Relaxed structures: P63/mmc Cr2AlC(0001) on R-3m Bi2Te3(0001)

7 cells of Cr2AlC(0001) on 3 of Bi2Te3(0001), with [1-540] along [10-10]; the film is strained by +1.8% and +1.8% in the plane and −1.5% along its normal. The learned potential PET-MAD placed the film on the substrate, for up to three pairs of terminations. DFT then relaxed up to 6 Å on each side of the interface, with the rest of the substrate held and the rest of the film rigid, and the same atoms of each slab alone.

The interface (14 Al, 18 Bi, 14 C, 28 Cr and 27 Te atoms), relaxed in r2SCAN+rVV10:
101
Lattice="0 7.6092 0 -6.5898 -3.8046 0 0 0 56" pbc="T T F"
Te -6.583 -3.8 7.298
Te -4.386 0.005 7.298
Te -2.189 3.81 7.298
Bi -4.386 -2.531 9.005
Bi -6.583 1.273 9.005
Bi -2.19 1.273 9.005
Te -6.586 -1.264 11.069
Te -2.193 -1.264 11.069
Te -4.39 2.54 11.069
Bi -4.393 0 13.106
Bi 0 0 13.106
Bi -2.197 3.805 13.106
Te -4.393 -2.536 14.825
Te -2.197 1.268 14.825
Te 0 5.073 14.825
Te -2.197 -1.268 17.837
Te -4.393 2.536 17.837
Te 0 2.536 17.837
Bi -4.393 0 19.556
Bi 0 0 19.556
Bi -2.197 3.805 19.556
Te -4.393 -2.536 21.595
Te -2.197 1.268 21.595
Te 0 5.073 21.595
Bi -2.197 -1.268 23.633
Bi -4.393 2.536 23.633
Bi 0 2.536 23.633
Te -4.393 0 25.352
Te 0 0 25.352
Te -2.197 3.805 25.352
Te -4.393 -2.536 28.364
Te -2.197 1.268 28.364
Te 0 5.073 28.364
Bi -2.197 -1.268 30.083
Bi -4.393 2.536 30.083
Bi 0 2.536 30.083
Te -4.4 -0.086 32.135
Te -6.508 3.83 32.139
Te -2.259 3.859 32.142
Bi -2.196 1.269 33.784
Bi 0 5.069 33.952
Bi -4.364 5.048 35.913
Te -4.391 1.822 36.016
Te -0.574 2.867 36.008
Te -1.589 6.689 36.004
Cr -5.648 -1.473 38.159
Cr -0.926 0.128 38.24
Cr -3.746 0.734 38.24
Cr -6.549 1.243 38.172
Cr -1.811 2.876 38.242
Cr -4.653 3.392 38.162
Cr -2.774 5.624 38.161
C -2.49 -0.373 39.236
C -5.305 0.161 39.192
C -0.595 1.77 39.234
C -3.397 2.34 39.236
C -6.24 2.868 39.191
C -1.526 4.512 39.191
C -4.357 5.051 39.184
Cr -5.914 -3.111 40.247
Cr -4.057 -0.936 40.248
Cr -3.102 3.978 40.25
Cr -2.16 1.245 40.299
Cr -4.996 1.792 40.267
Cr -0.269 3.427 40.267
Cr -1.216 6.124 40.267
Al -5.612 -1.477 42.328
Al -0.893 0.152 42.334
Al -3.74 0.697 42.334
Al -6.553 1.246 42.333
Al -1.845 2.89 42.334
Al -4.665 3.422 42.328
Al -2.791 5.598 42.327
Cr -5.925 -3.104 44.394
Cr -4.042 -0.93 44.394
Cr -2.159 1.244 44.394
Cr -4.984 1.787 44.394
Cr -0.277 3.418 44.394
Cr -3.101 3.961 44.394
Cr -1.218 6.135 44.394
C -2.475 -0.386 45.458
C -5.299 0.157 45.458
C -0.592 1.788 45.458
C -3.416 2.331 45.458
C -6.24 2.875 45.458
C -1.533 4.505 45.458
C -4.358 5.049 45.458
Cr -5.612 -1.474 46.494
Cr -0.905 0.157 46.494
Cr -3.73 0.7 46.494
Cr -6.554 1.244 46.494
Cr -1.847 2.874 46.494
Cr -4.671 3.418 46.494
Cr -2.788 5.592 46.494
Al -5.929 -3.099 48.641
Al -4.046 -0.925 48.641
Al -2.164 1.249 48.641
Al -4.988 1.793 48.641
Al -0.281 3.423 48.641
Al -3.105 3.967 48.641
Al -1.222 6.141 48.641

The strained slab of P63/mmc Cr2AlC(0001) alone (14 Al, 14 C and 28 Cr atoms), relaxed in r2SCAN+rVV10:
56
Lattice="0 7.6092 0 -6.5898 -3.8046 0 0 0 24" pbc="T T F"
Cr -5.592 -1.483 6.793
Cr -0.885 0.148 6.793
Cr -3.709 0.692 6.793
Cr -6.533 1.235 6.793
Cr -1.827 2.865 6.793
Cr -4.65 3.409 6.794
Cr -2.768 5.583 6.793
C -2.454 -0.396 7.778
C -5.278 0.148 7.778
C -0.571 1.778 7.778
C -3.395 2.322 7.778
C -6.219 2.865 7.778
C -1.512 4.496 7.778
C -4.337 5.039 7.779
Cr -0.257 3.407 8.85
Cr -5.906 -3.115 8.851
Cr -4.022 -0.941 8.851
Cr -2.14 1.233 8.851
Cr -4.964 1.777 8.851
Cr -3.081 3.951 8.851
Cr -1.198 6.125 8.851
Al -5.592 -1.484 10.918
Al -0.885 0.146 10.918
Al -3.709 0.69 10.918
Al -6.533 1.233 10.918
Al -1.826 2.864 10.918
Al -4.65 3.407 10.918
Al -2.767 5.581 10.918
Cr -5.905 -3.118 12.98
Cr -4.023 -0.944 12.98
Cr -2.14 1.23 12.98
Cr -4.964 1.773 12.98
Cr -0.257 3.404 12.98
Cr -3.081 3.947 12.98
Cr -1.198 6.122 12.98
C -2.455 -0.4 14.044
C -5.279 0.143 14.044
C -0.572 1.774 14.044
C -3.397 2.317 14.044
C -6.221 2.861 14.044
C -1.514 4.492 14.044
C -4.338 5.035 14.044
Cr -5.593 -1.487 15.08
Cr -0.886 0.143 15.08
Cr -3.71 0.687 15.08
Cr -6.534 1.23 15.08
Cr -1.827 2.861 15.08
Cr -4.651 3.404 15.08
Cr -2.769 5.578 15.08
Al -5.91 -3.113 17.227
Al -4.027 -0.939 17.227
Al -2.144 1.235 17.227
Al -4.968 1.779 17.227
Al -0.261 3.409 17.227
Al -3.085 3.953 17.227
Al -1.203 6.127 17.227
